Relaxed surfaces of SeSc5Sb4 (I4/m)

Miller indices refer to the conventional cell with roughly a = 9.1 Å, c = 5.8 Å. A slab's termination, or an adsorbate's site, needn't be the most stable one. Unless it was free, the lattice is the bulk crystal's, which may come from another functional.

A (001) slab with O added as an adsorbate (1 O, 12 Sb, 15 Sc and 3 Se atoms), relaxed in RPBE with the first 20 atoms held:
31
Lattice="9.2711 0 0 0 9.2711 0 0 0 20.7815" pbc="T T F"
Sb 3.722 1.847 6.031
Sb 7.424 3.722 6.031
Sb 1.847 5.549 6.031
Sb 5.549 7.424 6.031
Se 0 0 6.237
Sc 6.542 0.927 6.33
Sc 0.927 2.729 6.33
Sc 8.345 6.542 6.33
Sc 2.729 8.345 6.33
Sc 4.636 4.636 6.428
Sc 0 0 9.141
Sb 6.468 0.904 9.141
Sc 3.701 1.913 9.141
Sb 0.904 2.803 9.141
Sc 7.358 3.701 9.141
Se 4.636 4.636 9.141
Sc 1.913 5.57 9.141
Sb 8.367 6.468 9.141
Sc 5.57 7.358 9.141
Sb 2.803 8.367 9.141
Se 9.063 0.196 11.792
Sc 0.887 2.624 11.942
Sc 4.792 4.59 11.864
Sc 6.439 0.974 11.967
Sb 2.049 5.2 11.99
Sb 3.664 1.747 12.235
Sb 7.502 3.761 12.247
Sb 5.596 7.404 12.215
Sc 8.758 6.702 12.29
Sc 2.427 8.107 12.281
O 0.96 7.408 13.362

A (001) slab (12 Sb, 15 Sc and 3 Se atoms), relaxed in RPBE with the first 20 atoms held:
30
Lattice="9.2711 0 0 0 9.2711 0 0 0 20.7815" pbc="T T F"
Sb 3.722 1.847 6.031
Sb 7.424 3.722 6.031
Sb 1.847 5.549 6.031
Sb 5.549 7.424 6.031
Se 0 0 6.237
Sc 6.542 0.927 6.33
Sc 0.927 2.729 6.33
Sc 8.345 6.542 6.33
Sc 2.729 8.345 6.33
Sc 4.636 4.636 6.428
Sc 0 0 9.141
Sb 6.468 0.904 9.141
Sc 3.701 1.913 9.141
Sb 0.904 2.803 9.141
Sc 7.358 3.701 9.141
Se 4.636 4.636 9.141
Sc 1.913 5.57 9.141
Sb 8.367 6.468 9.141
Sc 5.57 7.358 9.141
Sb 2.803 8.367 9.141
Sc 4.641 4.631 11.853
Sc 6.546 0.918 11.954
Sc 0.932 2.724 11.954
Sc 8.348 6.534 11.954
Sc 2.73 8.341 11.954
Se 0.003 9.264 12.042
Sb 3.726 1.843 12.255
Sb 7.429 3.713 12.257
Sb 1.851 5.545 12.255
Sb 5.551 7.419 12.254
